Relaxed structures from a DFT study of interstitial H at the 1/2⟨111⟩ edge dislocation in W (Im-3m)

They can include metastable forms and reference structures, such as a clean host or a free molecule. Learned potentials proposed many of the starting structures, and made any amorphous part.

The defect in the dipole's cell (HW609), relaxed in PBEsol with the first 426 atoms held:
610
Lattice="39.8148 0 0 0.4843 31.2347 -2.5757 0 0 7.7272" pbc="T T T"
W 19.298 15.622 -1.289
W 0.711 15.689 -1.291
W 3.355 15.82 -1.294
W 16.659 15.759 -1.286
W 6.01 15.929 -1.294
W 14.012 15.882 -1.284
W 8.679 15.984 -1.291
W 11.351 15.967 -1.287
W 19.429 20.182 -1.291
W 3.272 20.339 -1.292
W 16.762 20.297 -1.286
W 5.967 20.417 -1.292
W 11.377 20.444 -1.288
W 14.076 20.389 -1.286
W 8.672 20.455 -1.29
W 3.152 24.807 -1.289
W 16.925 24.777 -1.291
W 5.909 24.88 -1.291
W 8.663 24.918 -1.29
W 11.415 24.911 -1.289
W 14.168 24.861 -1.289
W 19.92 29.047 -1.291
W 40.011 29.091 -1.287
W 3.028 29.21 -1.289
W 17.08 29.177 -1.29
W 5.849 29.31 -1.29
W 14.257 29.289 -1.29
W 8.653 29.368 -1.291
W 11.45 29.361 -1.29
W 5.374 9.097 -0.057
W 7.901 9.272 -0.063
W 0.574 0.068 -0.001
W 17.627 0.074 -0.002
W 3.426 0.197 -0.001
W 14.772 0.211 -0.003
W 6.273 0.311 -0.003
W 11.928 0.324 0
W 9.102 0.365 -0.002
W 26.237 4.12 -0.001
W 29.012 4.095 0
W 31.789 4.123 0.001
W 23.455 4.192 0
W 34.573 4.195 0
W 20.657 4.295 0.002
W 37.372 4.295 -0.003
W 0.37 4.408 -0.006
W 17.84 4.415 0.005
W 3.21 4.536 -0.01
W 14.991 4.553 0.006
W 6.105 4.687 -0.01
W 12.079 4.715 -0.001
W 9.093 4.819 0
W 23.569 8.638 -0.002
W 26.292 8.576 -0.002
W 29.019 8.553 -0.001
W 31.748 8.574 0.001
W 34.474 8.634 0.002
W 20.855 8.729 0.001
W 37.193 8.722 -0.002
W 18.154 8.838 0.008
W 39.901 8.827 -0.008
W 2.76 8.949 -0.023
W 15.489 8.968 0.026
W 10.375 9.293 0.041
W 23.664 13.137 -0.005
W 26.338 13.055 -0.004
W 34.39 13.124 0.003
W 37.052 13.234 0.002
W 21.007 13.252 -0.003
W 18.364 13.384 -0.001
W 39.701 13.363 0
W 2.523 13.502 -0.004
W 15.731 13.528 0.002
W 5.157 13.643 -0.005
W 7.801 13.742 -0.004
W 13.098 13.666 0.002
W 10.452 13.753 0
W 18.472 17.949 0.001
W 39.592 17.923 -0.003
W 2.43 18.047 -0.005
W 5.097 18.148 -0.005
W 15.82 18.071 0.002
W 7.779 18.21 -0.003
W 10.468 18.217 0
W 13.151 18.166 0.002
W 18.644 22.481 -0.005
W 2.308 22.552 -0.002
W 5.031 22.632 -0.004
W 15.933 22.578 -0.001
W 7.758 22.681 -0.003
W 10.486 22.687 -0.001
W 13.212 22.651 0
W 18.875 26.91 -0.005
W 2.158 26.983 0
W 16.072 27.02 -0.002
W 4.952 27.076 -0.002
W 7.733 27.134 -0.003
W 10.508 27.145 -0.002
W 13.285 27.104 -0.001
W 21.919 31.124 0
W 38.972 31.217 -0.001
W 12.895 9.13 0.063
W 7.845 6.914 1.249
W 22.458 2.027 1.288
W 36.509 2.071 1.286
W 19.623 2.152 1.289
W 39.346 2.193 1.285
W 2.385 2.325 1.284
W 16.77 2.29 1.288
W 13.895 2.44 1.286
W 5.261 2.468 1.286
W 8.141 2.579 1.282
W 11.014 2.568 1.288
W 28.098 6.325 1.287
W 30.85 6.332 1.288
W 22.591 6.436 1.289
W 25.346 6.362 1.287
W 33.605 6.383 1.288
W 19.829 6.534 1.292
W 36.365 6.465 1.286
W 17.058 6.646 1.3
W 39.13 6.564 1.281
W 2.091 6.674 1.271
W 4.908 6.789 1.259
W 14.248 6.765 1.31
W 11.331 6.902 1.325
W 25.418 10.831 1.284
W 28.12 10.79 1.286
W 30.826 10.796 1.288
W 33.528 10.847 1.29
W 22.728 10.913 1.284
W 36.219 10.936 1.29
W 20.054 11.022 1.287
W 38.894 11.047 1.287
W 17.401 11.149 1.293
W 1.731 11.175 1.279
W 4.355 11.326 1.27
W 14.775 11.3 1.302
W 6.958 11.479 1.267
W 9.565 11.543 1.288
W 12.173 11.461 1.306
W 22.818 15.442 1.283
W 20.178 15.576 1.285
W 38.766 15.598 1.287
W 1.592 15.734 1.284
W 17.539 15.714 1.289
W 14.896 15.844 1.292
W 4.239 15.86 1.281
W 12.24 15.945 1.29
W 6.899 15.955 1.283
W 9.57 15.986 1.287
W 1.483 20.271 1.284
W 17.653 20.261 1.288
W 4.169 20.369 1.283
W 6.868 20.435 1.285
W 12.278 20.431 1.289
W 14.973 20.361 1.29
W 9.574 20.457 1.287
W 1.309 24.746 1.289
W 17.845 24.745 1.283
W 4.072 24.835 1.286
W 15.086 24.836 1.286
W 6.828 24.898 1.285
W 9.58 24.921 1.286
W 12.332 24.899 1.287
W 1.141 29.131 1.288
W 18.025 29.135 1.285
W 3.97 29.246 1.286
W 6.786 29.336 1.285
W 12.383 29.343 1.285
W 15.196 29.255 1.286
W 9.586 29.374 1.285
W 3.644 8.994 2.544
W 6.228 9.16 2.504
W 8.746 9.3 2.54
W 18.579 0.028 2.575
W 1.525 0.112 2.575
W 4.377 0.238 2.574
W 15.724 0.166 2.573
W 7.218 0.338 2.571
W 12.874 0.291 2.574
W 10.042 0.362 2.574
W 27.163 4.106 2.575
W 29.937 4.099 2.576
W 32.716 4.143 2.576
W 24.384 4.164 2.575
W 35.505 4.226 2.575
W 21.591 4.258 2.577
W 38.308 4.331 2.572
W 1.313 4.449 2.568
W 18.781 4.373 2.579
W 15.946 4.505 2.583
W 4.167 4.583 2.566
W 7.089 4.737 2.574
W 13.058 4.661 2.581
W 10.076 4.81 2.566
W 24.476 8.614 2.573
W 27.2 8.563 2.574
W 29.928 8.555 2.576
W 32.656 8.59 2.577
W 21.758 8.696 2.575
W 35.381 8.661 2.577
W 19.052 8.8 2.581
W 38.098 8.755 2.572
W 0.982 8.865 2.564
W 16.375 8.921 2.593
W 13.754 9.07 2.625
W 11.222 9.255 2.642
W 27.232 13.038 2.573
W 24.554 13.105 2.571
W 32.607 13.068 2.578
W 21.891 13.211 2.572
W 35.28 13.158 2.579
W 19.244 13.339 2.574
W 37.936 13.276 2.577
W 0.766 13.408 2.574
W 16.608 13.479 2.577
W 3.401 13.55 2.571
W 13.976 13.623 2.578
W 6.037 13.683 2.571
W 11.336 13.732 2.577
W 8.685 13.758 2.573
W 19.353 17.905 2.576
W 0.66 17.966 2.572
W 16.705 18.033 2.577
W 3.317 18.084 2.57
W 14.043 18.138 2.578
W 5.99 18.174 2.571
W 8.675 18.219 2.573
W 11.364 18.205 2.576
W 16.838 22.548 2.574
W 3.215 22.581 2.572
W 14.12 22.63 2.576
W 5.939 22.653 2.572
W 8.667 22.688 2.573
W 11.395 22.68 2.575
W 3.09 27.016 2.574
W 17.005 26.986 2.572
W 5.88 27.1 2.573
W 8.658 27.144 2.573
W 11.433 27.137 2.574
W 14.212 27.08 2.574
W 20.015 31.216 2.575
W 3.022 6.712 3.841
W 5.87 6.835 3.829
W 5.223 11.382 3.842
W 7.826 11.514 3.846
W 23.399 1.989 3.863
W 20.57 2.109 3.864
W 37.454 2.111 3.861
W 0.48 2.236 3.86
W 17.724 2.243 3.864
W 3.342 2.372 3.86
W 14.856 2.39 3.862
W 6.223 2.512 3.862
W 11.973 2.532 3.86
W 9.099 2.584 3.859
W 26.263 6.345 3.862
W 29.015 6.322 3.863
W 31.768 6.345 3.864
W 23.51 6.408 3.863
W 34.524 6.407 3.863
W 20.75 6.499 3.866
W 37.286 6.497 3.86
W 0.238 6.599 3.854
W 17.984 6.607 3.872
W 15.193 6.724 3.884
W 8.96 6.919 3.85
W 12.319 6.864 3.899
W 26.318 10.813 3.861
W 29.022 10.786 3.862
W 31.728 10.808 3.864
W 23.624 10.882 3.859
W 34.427 10.874 3.866
W 20.943 10.983 3.861
W 37.113 10.971 3.865
W 18.283 11.105 3.866
W 39.78 11.088 3.86
W 2.609 11.222 3.852
W 15.648 11.246 3.874
W 13.041 11.413 3.883
W 10.437 11.53 3.874
W 21.058 15.53 3.86
W 39.646 15.643 3.862
W 18.419 15.668 3.863
W 2.473 15.778 3.858
W 15.778 15.802 3.867
W 5.124 15.897 3.857
W 13.127 15.916 3.867
W 7.788 15.974 3.86
W 10.46 15.981 3.864
W 18.542 20.222 3.863
W 2.377 20.306 3.859
W 15.868 20.331 3.865
W 5.068 20.395 3.859
W 7.77 20.447 3.861
W 13.178 20.412 3.865
W 10.476 20.453 3.863
W 18.767 24.71 3.857
W 2.231 24.778 3.863
W 16.005 24.808 3.861
W 4.99 24.859 3.861
W 7.746 24.911 3.861
W 10.498 24.919 3.862
W 13.25 24.882 3.862
W 18.971 29.092 3.86
W 2.086 29.171 3.863
W 16.137 29.217 3.861
W 4.91 29.28 3.861
W 13.319 29.319 3.861
W 7.72 29.356 3.861
W 10.518 29.371 3.861
W 16.676 0.12 5.149
W 5.325 0.277 5.149
W 13.822 0.253 5.149
W 8.161 0.356 5.148
W 36.438 4.259 5.149
W 39.246 4.369 5.146
W 2.259 4.491 5.142
W 5.133 4.634 5.141
W 11.078 4.768 5.137
W 25.384 8.593 5.149
W 39.001 8.79 5.146
W 1.873 8.905 5.135
W 4.513 9.043 5.108
W 7.064 9.223 5.073
W 28.128 13.027 5.149
W 25.445 13.078 5.147
W 22.777 13.173 5.147
W 20.125 13.295 5.148
W 1.645 13.455 5.149
W 4.278 13.598 5.146
W 6.918 13.717 5.147
W 1.544 18.008 5.147
W 4.206 18.118 5.146
W 6.884 18.195 5.147
W 17.742 22.515 5.148
W 4.122 22.608 5.147
W 6.848 22.669 5.148
W 17.939 26.949 5.147
W 6.806 27.119 5.148
W 9.583 27.148 5.149
W 15.141 27.052 5.149
W 39.438 0.025 5.15
W 2.475 0.155 5.151
W 10.984 0.347 5.151
W 25.311 4.14 5.151
W 28.088 4.098 5.151
W 30.863 4.108 5.152
W 22.524 4.224 5.152
W 33.644 4.167 5.151
W 19.72 4.334 5.154
W 16.896 4.459 5.158
W 14.028 4.606 5.156
W 8.095 4.783 5.159
W 28.11 8.556 5.15
W 30.838 8.562 5.152
W 33.565 8.611 5.153
W 22.663 8.666 5.15
W 36.287 8.69 5.151
W 19.952 8.763 5.154
W 17.263 8.878 5.163
W 14.616 9.017 5.187
W 12.057 9.2 5.225
W 9.556 9.3 5.156
W 33.499 13.094 5.154
W 36.167 13.195 5.154
W 38.819 13.319 5.152
W 17.486 13.431 5.151
W 14.854 13.577 5.154
W 12.218 13.703 5.154
W 9.568 13.762 5.15
W 20.233 17.86 5.15
W 17.589 17.992 5.153
W 14.932 18.106 5.154
W 9.572 18.221 5.15
W 12.259 18.189 5.153
W 1.403 22.52 5.151
W 15.027 22.606 5.151
W 9.577 22.69 5.15
W 12.304 22.668 5.151
W 1.223 26.947 5.152
W 4.022 27.047 5.15
W 12.358 27.123 5.15
W 20.968 31.17 5.151
W 35.567 2.032 6.438
W 21.515 2.067 6.44
W 18.675 2.197 6.44
W 38.399 2.151 6.436
W 1.431 2.28 6.436
W 15.814 2.339 6.439
W 4.301 2.42 6.437
W 12.933 2.49 6.436
W 7.182 2.55 6.436
W 10.057 2.582 6.439
W 27.181 6.332 6.438
W 29.933 6.325 6.439
W 24.428 6.383 6.439
W 32.686 6.362 6.44
W 35.444 6.435 6.438
W 21.671 6.467 6.441
W 38.208 6.53 6.435
W 1.163 6.636 6.426
W 18.907 6.569 6.446
W 3.961 6.749 6.413
W 6.849 6.882 6.393
W 27.219 10.799 6.437
W 29.924 10.788 6.439
W 32.629 10.825 6.441
W 21.835 10.947 6.436
W 24.52 10.855 6.435
W 35.324 10.903 6.442
W 38.005 11.008 6.439
W 0.849 11.131 6.433
W 19.167 11.063 6.44
W 16.523 11.196 6.447
W 3.483 11.273 6.424
W 6.089 11.435 6.417
W 8.694 11.537 6.429
W 21.938 15.485 6.435
W 37.886 15.553 6.44
W 16.128 6.685 6.456
W 13.293 6.811 6.466
W 10.273 6.922 6.451
W 13.906 11.357 6.457
W 11.304 11.501 6.455
W 27.292 19.742 -1.303
W 29.904 19.698 -1.275
W 32.51 19.803 -1.267
W 24.69 19.889 -1.305
W 22.073 20.048 -1.296
W 35.116 19.967 -1.275
W 37.749 20.11 -1.285
W 0.592 20.233 -1.29
W 28.209 24.308 -1.28
W 25.287 24.436 -1.313
W 34.64 24.492 -1.266
W 22.463 24.559 -1.305
W 37.436 24.606 -1.278
W 0.389 24.712 -1.285
W 19.688 24.674 -1.296
W 28.536 28.657 -1.291
W 31.414 28.693 -1.291
W 25.659 28.757 -1.287
W 34.294 28.823 -1.291
W 22.779 28.907 -1.289
W 37.164 28.963 -1.287
W 31.797 24.356 -1.241
W 26.542 22.043 -0.066
W 29.024 13.022 -0.001
W 31.712 13.047 0.002
W 26.378 17.539 -0.002
W 29.028 17.478 0.001
W 31.68 17.523 0.004
W 34.319 17.643 0.003
W 23.742 17.667 -0.004
W 21.111 17.813 -0.002
W 36.952 17.786 0.001
W 29.043 21.931 0.004
W 23.98 22.228 -0.033
W 34.088 22.195 0.041
W 36.726 22.336 0.014
W 21.333 22.366 -0.012
W 39.412 22.451 0.004
W 27.502 26.481 0.017
W 30.494 26.459 -0.019
W 24.56 26.643 -0.005
W 33.467 26.611 0.005
W 21.696 26.786 -0.007
W 36.338 26.752 0.006
W 39.165 26.874 0.003
W 27.611 30.896 -0.002
W 30.434 30.886 0
W 24.772 30.992 0
W 33.27 30.967 -0.002
W 36.12 31.087 -0.003
W 31.537 22.015 0.079
W 25.276 1.925 1.287
W 28.078 1.872 1.288
W 30.875 1.887 1.287
W 33.684 1.963 1.287
W 25.469 15.327 1.282
W 28.136 15.261 1.286
W 30.808 15.267 1.29
W 33.473 15.344 1.292
W 36.124 15.463 1.291
W 28.161 19.712 1.277
W 30.773 19.722 1.306
W 25.556 19.83 1.269
W 33.376 19.858 1.307
W 22.948 19.998 1.277
W 35.99 20.018 1.297
W 20.313 20.138 1.284
W 38.632 20.153 1.289
W 29.629 24.322 1.289
W 26.258 24.38 1.257
W 32.735 24.407 1.318
W 23.397 24.52 1.268
W 35.577 24.53 1.306
W 20.61 24.637 1.278
W 38.359 24.643 1.295
W 26.62 28.715 1.29
W 29.495 28.658 1.288
W 32.374 28.734 1.281
W 23.736 28.857 1.287
W 35.254 28.872 1.287
W 20.869 29.002 1.286
W 38.116 29.007 1.289
W 27.375 21.987 2.518
W 24.843 22.174 2.531
W 29.921 13.023 2.576
W 27.26 17.509 2.574
W 29.912 17.482 2.578
W 24.62 17.62 2.573
W 32.562 17.556 2.579
W 35.197 17.69 2.579
W 21.989 17.765 2.573
W 37.831 17.833 2.575
W 29.854 21.938 2.611
W 32.373 22.077 2.644
W 34.956 22.247 2.604
W 22.22 22.322 2.558
W 19.544 22.443 2.569
W 37.616 22.376 2.585
W 0.5 22.486 2.577
W 28.516 26.429 2.582
W 31.513 26.518 2.558
W 25.53 26.588 2.568
W 22.646 26.741 2.568
W 34.431 26.661 2.581
W 37.284 26.794 2.581
W 19.813 26.871 2.57
W 40.103 26.911 2.577
W 28.552 30.881 2.575
W 31.376 30.905 2.577
W 25.72 30.954 2.576
W 34.218 31.005 2.574
W 22.87 31.079 2.577
W 37.071 31.131 2.574
W 26.424 19.781 3.846
W 27.236 24.337 3.821
W 30.779 24.339 3.827
W 24.34 24.48 3.842
W 21.535 24.598 3.85
W 26.212 1.901 3.864
W 29.009 1.869 3.864
W 31.809 1.907 3.863
W 34.625 1.996 3.863
W 26.356 15.298 3.859
W 29.027 15.255 3.863
W 31.698 15.286 3.867
W 23.7 15.4 3.858
W 34.358 15.381 3.868
W 37.005 15.508 3.866
W 29.032 19.692 3.862
W 31.641 19.759 3.884
W 23.821 19.946 3.85
W 34.245 19.912 3.879
W 21.195 20.094 3.858
W 36.868 20.066 3.869
W 39.519 20.194 3.862
W 33.696 24.451 3.887
W 36.507 24.569 3.878
W 39.282 24.678 3.868
W 27.579 28.674 3.861
W 30.451 28.663 3.866
W 24.697 28.807 3.863
W 33.334 28.778 3.861
W 36.211 28.918 3.863
W 21.823 28.956 3.861
W 39.064 29.049 3.864
W 25.498 17.577 5.149
W 22.866 17.716 5.148
W 38.711 17.878 5.15
W 28.217 21.933 5.114
W 25.703 22.117 5.095
W 23.106 22.277 5.127
W 20.442 22.405 5.142
W 29.495 26.426 5.143
W 26.505 26.535 5.148
W 23.599 26.694 5.144
W 20.754 26.83 5.145
W 26.667 30.92 5.15
W 35.169 31.046 5.149
W 38.022 31.174 5.15
W 30.817 13.032 5.153
W 28.144 17.488 5.151
W 30.797 17.496 5.154
W 33.44 17.597 5.155
W 36.075 17.738 5.154
W 30.701 21.948 5.215
W 33.231 22.137 5.205
W 35.841 22.293 5.171
W 38.512 22.415 5.157
W 32.491 26.557 5.15
W 35.387 26.708 5.158
W 38.226 26.835 5.155
W 29.492 30.876 5.151
W 32.322 30.931 5.151
W 23.822 31.035 5.152
H 30.125 23.812 5.578
W 27.145 1.883 6.439
W 29.942 1.875 6.439
W 32.746 1.933 6.439
W 24.338 1.956 6.439
W 27.245 15.276 6.436
W 29.917 15.257 6.441
W 32.587 15.312 6.444
W 24.584 15.361 6.434
W 35.242 15.421 6.443
